Relaxed structures from a DFT study of Re at the Σ9 (114)[1-10] symmetric tilt grain boundary in bcc Mo

They can include metastable forms and reference structures, such as a clean host or a free molecule. Learned potentials proposed many of the starting structures, and made any amorphous part.

A periodic cell (Mo143Re), relaxed in r2SCAN with the first 20 atoms held:
144
Lattice="8.9117 0 0 0 9.4523 0 0 0 27.2938" pbc="T T T"
Mo 1.114 3.699 0.082
Mo 5.57 3.699 0.082
Mo 3.342 8.425 0.082
Mo 7.798 8.425 0.082
Mo 1.114 1.07 0.304
Mo 5.57 1.07 0.304
Mo 3.342 5.796 0.304
Mo 7.798 5.796 0.304
Mo 3.342 3.192 1.466
Mo 7.798 3.192 1.466
Mo 1.114 7.918 1.466
Mo 5.57 7.918 1.466
Mo 3.342 0.528 25.355
Mo 7.798 0.528 25.355
Mo 1.114 5.255 25.355
Mo 5.57 5.255 25.355
Mo 3.342 3.078 26.033
Mo 7.798 3.078 26.033
Mo 1.114 7.804 26.033
Mo 5.57 7.804 26.033
Mo 3.344 0.626 2.091
Mo 7.8 0.626 2.092
Mo 1.116 5.352 2.09
Mo 5.572 5.352 2.091
Mo 1.117 2.663 2.865
Mo 5.573 2.663 2.864
Mo 3.345 7.389 2.864
Mo 7.801 7.389 2.864
Mo 1.118 0.063 3.56
Mo 5.573 0.062 3.56
Mo 3.345 4.789 3.561
Mo 7.801 4.789 3.561
Mo 3.345 2.132 4.354
Mo 7.801 2.132 4.353
Mo 1.117 6.859 4.354
Mo 5.573 6.859 4.353
Mo 1.118 4.256 5.053
Mo 5.574 4.257 5.053
Mo 3.346 8.983 5.054
Mo 7.802 8.983 5.054
Mo 1.119 1.626 5.82
Mo 5.575 1.627 5.819
Mo 3.346 6.352 5.818
Mo 7.803 6.352 5.818
Mo 3.346 3.736 6.534
Mo 7.803 3.737 6.534
Mo 1.119 8.463 6.531
Mo 5.575 8.463 6.533
Mo 3.346 1.092 7.328
Mo 7.803 1.092 7.328
Mo 1.119 5.819 7.327
Mo 5.574 5.819 7.326
Mo 1.118 3.206 8.035
Mo 5.574 3.207 8.029
Mo 3.346 7.933 8.033
Mo 7.802 7.933 8.033
Mo 1.118 0.578 8.795
Mo 5.574 0.58 8.787
Mo 3.348 5.305 8.787
Mo 7.8 5.305 8.787
Mo 3.349 2.698 9.508
Mo 7.801 2.698 9.509
Mo 1.119 7.421 9.498
Mo 5.575 7.428 9.506
Mo 3.345 0.04 10.297
Mo 7.806 0.039 10.297
Mo 1.119 4.763 10.291
Mo 5.576 4.769 10.293
Mo 1.12 2.164 11.01
Mo 5.576 2.168 10.997
Mo 3.345 6.895 11.001
Mo 7.808 6.895 11.001
Mo 3.348 4.192 11.713
Mo 7.803 4.193 11.713
Mo 1.12 8.922 11.738
Mo 5.576 8.924 11.713
Mo 3.341 1.644 12.395
Mo 7.813 1.644 12.395
Mo 1.121 6.365 12.384
Mo 5.577 6.373 12.387
Re 1.121 1.038 13.734
Mo 5.577 1.027 13.731
Mo 3.346 5.747 13.73
Mo 7.808 5.747 13.73
Mo 1.116 3.644 13.917
Mo 5.573 3.655 13.937
Mo 3.319 8.392 13.918
Mo 7.826 8.393 13.918
Mo 3.343 1.545 15.108
Mo 7.806 1.545 15.108
Mo 1.119 6.277 15.113
Mo 5.574 6.274 15.107
Mo 3.345 4.106 15.738
Mo 7.802 4.106 15.737
Mo 1.117 8.836 15.721
Mo 5.573 8.835 15.736
Mo 1.117 2.066 16.5
Mo 5.573 2.069 16.514
Mo 3.342 6.797 16.505
Mo 7.805 6.797 16.505
Mo 1.117 4.665 17.202
Mo 5.573 4.67 17.201
Mo 3.344 9.392 17.2
Mo 7.802 9.392 17.2
Mo 3.348 2.596 17.994
Mo 7.799 2.595 17.994
Mo 1.118 7.319 18.004
Mo 5.574 7.325 17.995
Mo 1.117 0.471 18.693
Mo 5.573 0.472 18.698
Mo 3.347 5.197 18.698
Mo 7.8 5.197 18.698
Mo 1.117 3.099 19.458
Mo 5.573 3.1 19.464
Mo 3.346 7.825 19.461
Mo 7.801 7.825 19.461
Mo 3.345 0.988 20.174
Mo 7.801 0.988 20.174
Mo 1.117 5.714 20.174
Mo 5.573 5.714 20.174
Mo 3.345 3.632 20.969
Mo 7.801 3.632 20.969
Mo 1.117 8.359 20.972
Mo 5.573 8.359 20.97
Mo 1.116 1.518 21.675
Mo 5.572 1.518 21.676
Mo 3.344 6.244 21.677
Mo 7.801 6.244 21.676
Mo 1.117 4.143 22.429
Mo 5.572 4.143 22.43
Mo 3.344 8.869 22.429
Mo 7.8 8.869 22.429
Mo 3.344 2.022 23.147
Mo 7.8 2.022 23.148
Mo 1.116 6.748 23.147
Mo 5.572 6.748 23.147
Mo 3.344 4.681 23.936
Mo 7.8 4.681 23.936
Mo 1.116 9.408 23.937
Mo 5.572 9.407 23.937
Mo 1.116 2.558 24.647
Mo 5.571 2.557 24.647
Mo 3.344 7.284 24.647
Mo 7.8 7.284 24.647

A periodic cell (Mo143Re), relaxed in r2SCAN with the first 20 atoms held:
144
Lattice="8.9117 0 0 0 9.4523 0 0 0 27.2938" pbc="T T T"
Mo 1.114 3.699 0.082
Mo 5.57 3.699 0.082
Mo 3.342 8.425 0.082
Mo 7.798 8.425 0.082
Mo 1.114 1.07 0.304
Mo 5.57 1.07 0.304
Mo 3.342 5.796 0.304
Mo 7.798 5.796 0.304
Mo 3.342 3.192 1.466
Mo 7.798 3.192 1.466
Mo 1.114 7.918 1.466
Mo 5.57 7.918 1.466
Mo 3.342 0.528 25.355
Mo 7.798 0.528 25.355
Mo 1.114 5.255 25.355
Mo 5.57 5.255 25.355
Mo 3.342 3.078 26.033
Mo 7.798 3.078 26.033
Mo 1.114 7.804 26.033
Mo 5.57 7.804 26.033
Mo 3.342 0.625 2.091
Mo 7.798 0.625 2.091
Mo 1.115 5.352 2.092
Mo 5.57 5.351 2.092
Mo 1.115 2.662 2.865
Mo 5.571 2.662 2.865
Mo 3.344 7.389 2.864
Mo 7.799 7.388 2.865
Mo 1.116 0.062 3.561
Mo 5.571 0.062 3.561
Mo 3.343 4.788 3.561
Mo 7.799 4.788 3.56
Mo 3.343 2.131 4.354
Mo 7.799 2.131 4.354
Mo 1.115 6.858 4.354
Mo 5.571 6.858 4.354
Mo 1.115 4.255 5.054
Mo 5.571 4.255 5.054
Mo 3.343 8.982 5.055
Mo 7.799 8.982 5.054
Mo 1.116 1.625 5.821
Mo 5.571 1.625 5.82
Mo 3.343 6.352 5.818
Mo 7.799 6.352 5.819
Mo 3.343 3.736 6.533
Mo 7.799 3.736 6.533
Mo 1.115 8.463 6.534
Mo 5.571 8.463 6.534
Mo 3.342 1.091 7.329
Mo 7.798 1.091 7.327
Mo 1.115 5.818 7.326
Mo 5.57 5.818 7.326
Mo 1.113 3.205 8.034
Mo 5.57 3.205 8.034
Mo 3.342 7.933 8.035
Mo 7.798 7.932 8.033
Mo 1.114 0.579 8.793
Mo 5.569 0.579 8.793
Mo 3.341 5.305 8.786
Mo 7.797 5.305 8.788
Mo 3.342 2.697 9.508
Mo 7.798 2.698 9.504
Mo 1.115 7.426 9.506
Mo 5.57 7.426 9.506
Mo 3.342 0.04 10.304
Mo 7.798 0.04 10.296
Mo 1.112 4.765 10.29
Mo 5.572 4.765 10.29
Mo 1.116 2.165 11.009
Mo 5.57 2.165 11.009
Mo 3.343 6.889 11.001
Mo 7.799 6.893 11.002
Mo 3.343 4.194 11.708
Mo 7.799 4.191 11.717
Mo 1.119 8.919 11.726
Mo 5.567 8.919 11.726
Mo 7.8 1.638 12.385
Mo 3.343 1.655 12.414
Mo 1.115 6.362 12.385
Mo 5.571 6.362 12.385
Mo 1.123 1.026 13.742
Mo 5.564 1.026 13.742
Mo 3.344 5.746 13.734
Mo 7.8 5.753 13.729
Mo 3.339 8.381 13.803
Mo 1.115 3.657 13.931
Mo 5.562 3.657 13.93
Mo 7.795 8.394 13.919
Re 3.342 1.551 15.125
Mo 7.797 1.551 15.11
Mo 1.12 6.282 15.109
Mo 5.563 6.283 15.11
Mo 3.34 4.095 15.733
Mo 7.796 4.113 15.738
Mo 1.12 8.843 15.738
Mo 5.561 8.843 15.739
Mo 1.11 2.074 16.505
Mo 5.571 2.074 16.505
Mo 3.34 6.81 16.509
Mo 7.796 6.805 16.499
Mo 1.113 4.674 17.198
Mo 5.568 4.673 17.199
Mo 3.34 9.399 17.194
Mo 7.796 9.4 17.199
Mo 3.341 2.6 17.992
Mo 7.797 2.605 18.001
Mo 1.114 7.333 17.996
Mo 5.568 7.332 17.996
Mo 1.115 0.478 18.697
Mo 5.567 0.478 18.698
Mo 3.341 5.203 18.694
Mo 7.797 5.207 18.697
Mo 1.113 3.105 19.459
Mo 5.57 3.105 19.459
Mo 3.341 7.826 19.466
Mo 7.798 7.831 19.458
Mo 3.342 0.991 20.171
Mo 7.798 0.993 20.174
Mo 1.113 5.718 20.174
Mo 5.57 5.718 20.174
Mo 3.342 3.635 20.966
Mo 7.798 3.638 20.971
Mo 1.114 8.362 20.971
Mo 5.57 8.362 20.971
Mo 1.114 1.522 21.676
Mo 5.57 1.523 21.676
Mo 3.342 6.248 21.674
Mo 7.798 6.249 21.676
Mo 1.114 4.147 22.428
Mo 5.57 4.146 22.428
Mo 3.342 8.873 22.43
Mo 7.798 8.872 22.429
Mo 3.342 2.025 23.146
Mo 7.798 2.025 23.147
Mo 1.114 6.751 23.147
Mo 5.57 6.751 23.147
Mo 3.343 4.683 23.936
Mo 7.799 4.684 23.937
Mo 1.115 9.41 23.937
Mo 5.571 9.41 23.937
Mo 1.115 2.558 24.648
Mo 5.571 2.559 24.648
Mo 3.343 7.285 24.645
Mo 7.799 7.285 24.646

A periodic cell (Mo143Re), relaxed in r2SCAN with the first 20 atoms held:
144
Lattice="8.9117 0 0 0 9.4523 0 0 0 27.2938" pbc="T T T"
Mo 1.114 3.699 0.082
Mo 5.57 3.699 0.082
Mo 3.342 8.425 0.082
Mo 7.798 8.425 0.082
Mo 1.114 1.07 0.304
Mo 5.57 1.07 0.304
Mo 3.342 5.796 0.304
Mo 7.798 5.796 0.304
Mo 3.342 3.192 1.466
Mo 7.798 3.192 1.466
Mo 1.114 7.918 1.466
Mo 5.57 7.918 1.466
Mo 3.342 0.528 25.355
Mo 7.798 0.528 25.355
Mo 1.114 5.255 25.355
Mo 5.57 5.255 25.355
Mo 3.342 3.078 26.033
Mo 7.798 3.078 26.033
Mo 1.114 7.804 26.033
Mo 5.57 7.804 26.033
Mo 3.343 0.626 2.09
Mo 7.799 0.625 2.09
Mo 1.115 5.352 2.092
Mo 5.571 5.352 2.091
Mo 1.116 2.663 2.863
Mo 5.572 2.662 2.863
Mo 3.344 7.389 2.865
Mo 7.8 7.389 2.864
Mo 1.116 0.063 3.559
Mo 5.572 0.063 3.559
Mo 3.344 4.789 3.56
Mo 7.8 4.789 3.559
Mo 3.343 2.132 4.354
Mo 7.799 2.132 4.353
Mo 1.115 6.858 4.353
Mo 5.571 6.858 4.353
Mo 1.116 4.257 5.054
Mo 5.572 4.257 5.054
Mo 3.344 8.984 5.052
Mo 7.8 8.983 5.053
Mo 1.116 1.627 5.818
Mo 5.571 1.627 5.818
Mo 3.344 6.351 5.82
Mo 7.8 6.353 5.817
Mo 3.343 3.735 6.535
Mo 7.799 3.738 6.53
Mo 1.115 8.463 6.531
Mo 5.571 8.463 6.531
Mo 3.343 1.091 7.328
Mo 7.799 1.093 7.325
Mo 1.115 5.817 7.326
Mo 5.571 5.817 7.326
Mo 1.114 3.207 8.034
Mo 5.571 3.206 8.034
Mo 3.343 7.929 8.024
Mo 7.798 7.933 8.032
Mo 1.115 0.58 8.787
Mo 5.57 0.58 8.787
Mo 3.342 5.303 8.793
Mo 7.798 5.309 8.784
Mo 3.343 2.697 9.506
Mo 7.799 2.704 9.497
Mo 1.117 7.43 9.503
Mo 5.569 7.43 9.503
Mo 3.343 0.042 10.297
Mo 7.799 0.044 10.295
Mo 1.119 4.765 10.295
Mo 5.567 4.766 10.294
Mo 1.112 2.166 11.005
Mo 5.575 2.166 11.005
Mo 3.344 6.901 10.998
Mo 7.8 6.895 11.004
Mo 3.343 4.167 11.731
Mo 7.799 4.195 11.703
Mo 1.118 8.922 11.714
Mo 5.568 8.922 11.714
Re 3.345 1.628 12.37
Mo 7.8 1.648 12.388
Mo 1.119 6.369 12.382
Mo 5.569 6.369 12.382
Mo 1.124 1.032 13.724
Mo 5.564 1.031 13.724
Mo 7.8 5.747 13.725
Mo 3.344 5.756 13.724
Mo 7.796 8.392 13.929
Mo 1.115 3.667 13.96
Mo 5.565 3.666 13.96
Mo 3.34 8.39 13.963
Mo 7.798 1.543 15.112
Mo 3.342 1.557 15.089
Mo 1.113 6.27 15.11
Mo 5.571 6.27 15.11
Mo 3.341 4.111 15.742
Mo 7.797 4.106 15.737
Mo 1.115 8.838 15.731
Mo 5.567 8.838 15.731
Mo 1.115 2.068 16.505
Mo 5.567 2.068 16.505
Mo 3.341 6.798 16.505
Mo 7.797 6.796 16.505
Mo 1.113 4.67 17.205
Mo 5.569 4.67 17.205
Mo 3.341 9.396 17.201
Mo 7.797 9.395 17.201
Mo 3.342 2.596 17.995
Mo 7.798 2.598 17.999
Mo 1.114 7.325 17.998
Mo 5.57 7.325 17.998
Mo 1.114 0.473 18.696
Mo 5.569 0.473 18.696
Mo 3.341 5.2 18.699
Mo 7.797 5.2 18.697
Mo 1.114 3.1 19.462
Mo 5.57 3.1 19.462
Mo 3.342 7.827 19.46
Mo 7.798 7.827 19.461
Mo 3.342 0.989 20.176
Mo 7.798 0.989 20.175
Mo 1.114 5.716 20.176
Mo 5.57 5.716 20.176
Mo 3.342 3.634 20.969
Mo 7.798 3.634 20.97
Mo 1.115 8.36 20.97
Mo 5.57 8.36 20.97
Mo 1.114 1.52 21.676
Mo 5.57 1.519 21.676
Mo 3.342 6.246 21.677
Mo 7.798 6.246 21.676
Mo 1.115 4.144 22.43
Mo 5.57 4.144 22.43
Mo 3.342 8.87 22.429
Mo 7.798 8.87 22.429
Mo 3.342 2.023 23.148
Mo 7.798 2.022 23.148
Mo 1.114 6.749 23.148
Mo 5.57 6.749 23.148
Mo 3.343 4.682 23.936
Mo 7.799 4.682 23.937
Mo 1.115 9.408 23.937
Mo 5.571 9.408 23.937
Mo 1.115 2.558 24.647
Mo 5.571 2.558 24.647
Mo 3.343 7.284 24.647
Mo 7.799 7.284 24.647

A periodic cell (Mo143Re), relaxed in r2SCAN with the first 20 atoms held:
144
Lattice="8.9117 0 0 0 9.4523 0 0 0 27.2938" pbc="T T T"
Mo 1.114 3.699 0.082
Mo 5.57 3.699 0.082
Mo 3.342 8.425 0.082
Mo 7.798 8.425 0.082
Mo 1.114 1.07 0.304
Mo 5.57 1.07 0.304
Mo 3.342 5.796 0.304
Mo 7.798 5.796 0.304
Mo 3.342 3.192 1.466
Mo 7.798 3.192 1.466
Mo 1.114 7.918 1.466
Mo 5.57 7.918 1.466
Mo 3.342 0.528 25.355
Mo 7.798 0.528 25.355
Mo 1.114 5.255 25.355
Mo 5.57 5.255 25.355
Mo 3.342 3.078 26.033
Mo 7.798 3.078 26.033
Mo 1.114 7.804 26.033
Mo 5.57 7.804 26.033
Mo 3.341 0.627 2.09
Mo 7.797 0.627 2.089
Mo 1.113 5.353 2.09
Mo 5.569 5.353 2.09
Mo 1.114 2.665 2.863
Mo 5.569 2.665 2.863
Mo 3.341 7.391 2.863
Mo 7.797 7.391 2.863
Mo 1.113 0.066 3.558
Mo 5.568 0.066 3.558
Mo 3.341 4.791 3.56
Mo 7.796 4.791 3.559
Mo 3.339 2.135 4.355
Mo 7.795 2.136 4.351
Mo 1.111 6.861 4.352
Mo 5.567 6.861 4.352
Mo 1.111 4.26 5.053
Mo 5.567 4.26 5.053
Mo 3.339 8.986 5.053
Mo 7.795 8.987 5.051
Mo 1.11 1.632 5.817
Mo 5.566 1.632 5.817
Mo 3.338 6.354 5.814
Mo 7.794 6.358 5.816
Mo 3.337 3.741 6.534
Mo 7.793 3.744 6.531
Mo 1.11 8.468 6.528
Mo 5.565 8.468 6.528
Mo 3.336 1.096 7.333
Mo 7.792 1.1 7.32
Mo 1.109 5.825 7.326
Mo 5.563 5.825 7.326
Mo 1.108 3.215 8.03
Mo 5.562 3.215 8.03
Mo 3.335 7.937 8.025
Mo 7.791 7.94 8.029
Mo 1.107 0.59 8.777
Mo 5.563 0.59 8.777
Mo 3.334 5.318 8.789
Mo 7.79 5.318 8.787
Mo 3.335 2.708 9.504
Mo 7.791 2.71 9.501
Mo 1.112 7.441 9.498
Mo 5.559 7.44 9.498
Mo 7.791 0.049 10.286
Re 3.335 0.052 10.28
Mo 1.11 4.776 10.296
Mo 5.559 4.776 10.296
Mo 1.109 2.169 10.994
Mo 5.562 2.169 10.995
Mo 3.336 6.92 11.002
Mo 7.791 6.906 11.005
Mo 3.335 4.191 11.718
Mo 7.791 4.197 11.708
Mo 1.119 8.933 11.689
Mo 5.551 8.933 11.689
Mo 3.336 1.623 12.375
Mo 7.792 1.641 12.381
Mo 1.11 6.385 12.385
Mo 5.562 6.385 12.385
Mo 1.107 1.016 13.721
Mo 5.565 1.016 13.721
Mo 3.335 5.757 13.726
Mo 7.791 5.751 13.727
Mo 1.106 3.653 13.941
Mo 5.557 3.653 13.941
Mo 3.332 8.384 14.03
Mo 7.788 8.382 13.975
Mo 3.334 1.53 15.111
Mo 7.79 1.533 15.11
Mo 1.103 6.257 15.114
Mo 5.564 6.257 15.114
Mo 3.333 4.097 15.73
Mo 7.789 4.096 15.735
Mo 1.104 8.823 15.742
Mo 5.563 8.823 15.742
Mo 1.106 2.058 16.507
Mo 5.562 2.058 16.507
Mo 3.334 6.783 16.511
Mo 7.79 6.783 16.514
Mo 1.107 4.658 17.204
Mo 5.561 4.658 17.204
Mo 3.334 9.388 17.213
Mo 7.79 9.387 17.209
Mo 3.336 2.589 18
Mo 7.791 2.59 17.999
Mo 1.108 7.315 18.001
Mo 5.563 7.315 18.001
Mo 1.107 0.466 18.7
Mo 5.564 0.466 18.7
Mo 3.336 5.19 18.699
Mo 7.791 5.191 18.7
Mo 1.109 3.093 19.463
Mo 5.565 3.093 19.463
Mo 3.337 7.82 19.465
Mo 7.793 7.82 19.466
Mo 3.337 0.984 20.18
Mo 7.793 0.984 20.18
Mo 1.109 5.708 20.178
Mo 5.565 5.708 20.178
Mo 3.338 3.629 20.972
Mo 7.794 3.629 20.972
Mo 1.11 8.355 20.972
Mo 5.566 8.355 20.972
Mo 1.111 1.515 21.678
Mo 5.566 1.515 21.678
Mo 3.339 6.241 21.678
Mo 7.794 6.241 21.678
Mo 1.112 4.14 22.431
Mo 5.567 4.14 22.431
Mo 3.34 8.866 22.431
Mo 7.795 8.867 22.431
Mo 3.34 2.02 23.15
Mo 7.796 2.02 23.149
Mo 1.112 6.746 23.149
Mo 5.568 6.746 23.149
Mo 3.341 4.68 23.937
Mo 7.797 4.68 23.938
Mo 1.114 9.406 23.937
Mo 5.569 9.406 23.937
Mo 1.114 2.556 24.648
Mo 5.57 2.556 24.648
Mo 3.342 7.282 24.648
Mo 7.798 7.282 24.648

A periodic cell (Mo143Re), relaxed in r2SCAN with the first 20 atoms held:
144
Lattice="8.9117 0 0 0 9.4523 0 0 0 27.2938" pbc="T T T"
Mo 1.114 3.699 0.082
Mo 5.57 3.699 0.082
Mo 3.342 8.425 0.082
Mo 7.798 8.425 0.082
Mo 1.114 1.07 0.304
Mo 5.57 1.07 0.304
Mo 3.342 5.796 0.304
Mo 7.798 5.796 0.304
Mo 3.342 3.192 1.466
Mo 7.798 3.192 1.466
Mo 1.114 7.918 1.466
Mo 5.57 7.918 1.466
Mo 3.342 0.528 25.355
Mo 7.798 0.528 25.355
Mo 1.114 5.255 25.355
Mo 5.57 5.255 25.355
Mo 3.342 3.078 26.033
Mo 7.798 3.078 26.033
Mo 1.114 7.804 26.033
Mo 5.57 7.804 26.033
Mo 3.343 0.627 2.09
Mo 7.799 0.627 2.09
Mo 1.115 5.353 2.089
Mo 5.571 5.353 2.089
Mo 1.116 2.665 2.863
Mo 5.571 2.665 2.864
Mo 3.344 7.392 2.862
Mo 7.8 7.392 2.863
Mo 1.116 0.066 3.559
Mo 5.572 0.065 3.559
Mo 3.344 4.792 3.558
Mo 7.8 4.792 3.558
Mo 3.343 2.136 4.352
Mo 7.799 2.136 4.352
Mo 1.115 6.862 4.353
Mo 5.571 6.862 4.353
Mo 1.116 4.262 5.052
Mo 5.571 4.262 5.052
Mo 3.344 8.988 5.054
Mo 7.8 8.987 5.053
Mo 1.116 1.631 5.817
Mo 5.571 1.631 5.817
Mo 3.344 6.361 5.813
Mo 7.8 6.359 5.817
Mo 3.343 3.744 6.529
Mo 7.799 3.743 6.529
Mo 1.116 8.469 6.533
Mo 5.571 8.469 6.533
Mo 3.343 1.1 7.326
Mo 7.799 1.097 7.321
Mo 1.115 5.826 7.327
Mo 5.57 5.826 7.327
Mo 1.114 3.213 8.028
Mo 5.571 3.213 8.028
Mo 3.342 7.941 8.032
Mo 7.798 7.941 8.034
Mo 1.116 0.59 8.788
Mo 5.568 0.59 8.788
Mo 3.342 5.32 8.773
Mo 7.798 5.315 8.784
Mo 3.343 2.715 9.502
Mo 7.799 2.7 9.488
Mo 1.115 7.438 9.506
Mo 5.571 7.438 9.506
Mo 3.343 0.055 10.299
Mo 7.799 0.059 10.296
Mo 1.108 4.777 10.291
Mo 5.578 4.777 10.291
Mo 1.11 2.187 11.005
Mo 5.578 2.187 11.005
Mo 3.344 6.899 11.004
Mo 7.8 6.913 11.003
Mo 3.343 4.204 11.692
Re 7.799 4.21 11.664
Mo 1.11 8.928 11.715
Mo 5.576 8.928 11.715
Mo 3.344 1.656 12.386
Mo 7.8 1.696 12.393
Mo 1.109 6.362 12.386
Mo 5.579 6.361 12.386
Mo 1.113 1.026 13.728
Mo 5.575 1.026 13.727
Mo 3.344 5.74 13.724
Mo 7.8 5.716 13.717
Mo 3.34 8.376 13.938
Mo 1.093 3.651 13.974
Mo 5.587 3.651 13.975
Mo 7.795 8.369 13.95
Mo 3.341 1.534 15.111
Mo 7.797 1.526 15.117
Mo 1.11 6.257 15.109
Mo 5.572 6.257 15.109
Mo 3.341 4.097 15.737
Mo 1.112 8.821 15.733
Mo 5.569 8.821 15.733
Mo 7.796 4.095 15.754
Mo 1.113 2.057 16.511
Mo 5.568 2.057 16.511
Mo 3.341 6.784 16.506
Mo 7.797 6.782 16.507
Mo 1.114 4.659 17.209
Mo 5.567 4.659 17.209
Mo 3.341 9.384 17.202
Mo 7.797 9.382 17.206
Mo 3.341 2.588 17.998
Mo 7.797 2.587 18.002
Mo 1.114 7.314 17.998
Mo 5.569 7.314 17.998
Mo 1.114 0.463 18.699
Mo 5.569 0.463 18.699
Mo 3.341 5.191 18.699
Mo 7.797 5.192 18.702
Mo 1.115 3.092 19.465
Mo 5.569 3.092 19.465
Mo 3.342 7.818 19.462
Mo 7.798 7.818 19.463
Mo 3.342 0.981 20.177
Mo 7.798 0.981 20.178
Mo 1.114 5.708 20.179
Mo 5.57 5.708 20.179
Mo 3.342 3.627 20.971
Mo 7.798 3.628 20.972
Mo 1.114 8.354 20.971
Mo 5.57 8.354 20.971
Mo 1.114 1.514 21.678
Mo 5.57 1.514 21.678
Mo 3.342 6.24 21.677
Mo 7.798 6.241 21.678
Mo 1.114 4.139 22.431
Mo 5.57 4.139 22.431
Mo 3.342 8.865 22.43
Mo 7.798 8.865 22.431
Mo 3.342 2.019 23.149
Mo 7.798 2.019 23.149
Mo 1.114 6.746 23.149
Mo 5.57 6.746 23.149
Mo 3.343 4.679 23.937
Mo 7.799 4.679 23.937
Mo 1.115 9.406 23.937
Mo 5.571 9.406 23.937
Mo 1.115 2.556 24.648
Mo 5.571 2.556 24.648
Mo 3.343 7.282 24.648
Mo 7.799 7.282 24.648

A periodic cell (Mo143Re), relaxed in r2SCAN with the first 20 atoms held:
144
Lattice="8.9117 0 0 0 9.4523 0 0 0 27.2938" pbc="T T T"
Mo 1.114 3.699 0.082
Mo 5.57 3.699 0.082
Mo 3.342 8.425 0.082
Mo 7.798 8.425 0.082
Mo 1.114 1.07 0.304
Mo 5.57 1.07 0.304
Mo 3.342 5.796 0.304
Mo 7.798 5.796 0.304
Mo 3.342 3.192 1.466
Mo 7.798 3.192 1.466
Mo 1.114 7.918 1.466
Mo 5.57 7.918 1.466
Mo 3.342 0.528 25.355
Mo 7.798 0.528 25.355
Mo 1.114 5.255 25.355
Mo 5.57 5.255 25.355
Mo 3.342 3.078 26.033
Mo 7.798 3.078 26.033
Mo 1.114 7.804 26.033
Mo 5.57 7.804 26.033
Mo 3.341 0.625 2.09
Mo 7.796 0.625 2.09
Mo 1.113 5.352 2.091
Mo 5.568 5.352 2.091
Mo 1.113 2.662 2.863
Mo 5.569 2.662 2.863
Mo 3.341 7.388 2.863
Mo 7.797 7.388 2.863
Mo 1.112 0.062 3.56
Mo 5.568 0.062 3.56
Mo 3.34 4.788 3.559
Mo 7.796 4.788 3.559
Mo 3.338 2.131 4.352
Mo 7.794 2.131 4.352
Mo 1.11 6.857 4.352
Mo 5.566 6.857 4.352
Mo 1.11 4.256 5.052
Mo 5.566 4.256 5.052
Mo 3.338 8.982 5.052
Mo 7.794 8.982 5.052
Mo 1.109 1.626 5.817
Mo 5.565 1.626 5.817
Mo 3.337 6.353 5.817
Mo 7.793 6.353 5.815
Mo 3.336 3.736 6.53
Mo 7.792 3.736 6.529
Mo 1.108 8.462 6.532
Mo 5.564 8.462 6.532
Mo 3.335 1.091 7.325
Mo 7.791 1.091 7.324
Mo 1.107 5.818 7.323
Mo 5.563 5.818 7.323
Mo 1.107 3.205 8.03
Mo 5.561 3.205 8.03
Mo 3.334 7.932 8.031
Mo 7.79 7.932 8.03
Mo 1.106 0.579 8.786
Mo 5.561 0.579 8.786
Mo 3.333 5.307 8.783
Mo 7.789 5.307 8.78
Mo 3.334 2.7 9.502
Mo 7.79 2.7 9.499
Mo 1.106 7.427 9.505
Mo 5.561 7.426 9.505
Mo 3.334 0.04 10.294
Mo 7.789 0.039 10.293
Mo 1.107 4.767 10.286
Mo 5.56 4.767 10.286
Mo 1.107 2.167 11.003
Mo 5.561 2.167 11.003
Mo 3.334 6.892 11.004
Mo 7.79 6.891 11
Mo 3.334 4.194 11.703
Mo 7.79 4.195 11.694
Mo 1.105 8.918 11.716
Mo 5.563 8.918 11.716
Mo 3.335 1.643 12.386
Mo 7.79 1.641 12.38
Mo 1.102 6.362 12.389
Mo 5.567 6.361 12.389
Mo 1.101 1.029 13.732
Mo 5.569 1.029 13.732
Mo 3.335 5.738 13.729
Mo 7.791 5.723 13.734
Mo 3.331 8.377 13.947
Mo 7.786 8.368 13.91
Mo 1.066 3.656 13.979
Mo 5.596 3.657 13.98
Mo 3.333 1.547 15.11
Mo 7.789 1.573 15.115
Mo 1.1 6.261 15.115
Mo 5.566 6.261 15.115
Mo 3.333 4.104 15.743
Mo 1.1 8.834 15.732
Mo 5.565 8.835 15.732
Re 7.789 4.113 15.774
Mo 1.099 2.079 16.51
Mo 5.567 2.079 16.51
Mo 3.333 6.796 16.505
Mo 7.789 6.801 16.507
Mo 1.105 4.672 17.208
Mo 5.562 4.672 17.208
Mo 3.333 9.4 17.2
Mo 7.789 9.4 17.201
Mo 3.335 2.603 17.998
Mo 7.791 2.596 18.009
Mo 1.107 7.328 17.997
Mo 5.562 7.328 17.998
Mo 1.107 0.476 18.697
Mo 5.563 0.476 18.697
Mo 3.335 5.204 18.704
Mo 7.791 5.201 18.697
Mo 1.108 3.101 19.466
Mo 5.564 3.101 19.466
Mo 3.336 7.829 19.461
Mo 7.792 7.828 19.461
Mo 3.337 0.991 20.176
Mo 7.793 0.988 20.18
Mo 1.109 5.718 20.175
Mo 5.564 5.718 20.175
Mo 3.338 3.636 20.972
Mo 7.794 3.635 20.972
Mo 1.11 8.361 20.971
Mo 5.566 8.361 20.971
Mo 1.111 1.52 21.678
Mo 5.566 1.52 21.678
Mo 3.338 6.248 21.679
Mo 7.794 6.247 21.676
Mo 1.111 4.145 22.431
Mo 5.567 4.145 22.431
Mo 3.339 8.871 22.429
Mo 7.795 8.871 22.43
Mo 3.34 2.024 23.149
Mo 7.795 2.024 23.149
Mo 1.112 6.75 23.148
Mo 5.567 6.75 23.148
Mo 3.341 4.683 23.938
Mo 7.797 4.683 23.938
Mo 1.114 9.409 23.938
Mo 5.569 9.409 23.938
Mo 1.114 2.558 24.648
Mo 5.57 2.558 24.648
Mo 3.342 7.284 24.648
Mo 7.798 7.285 24.647
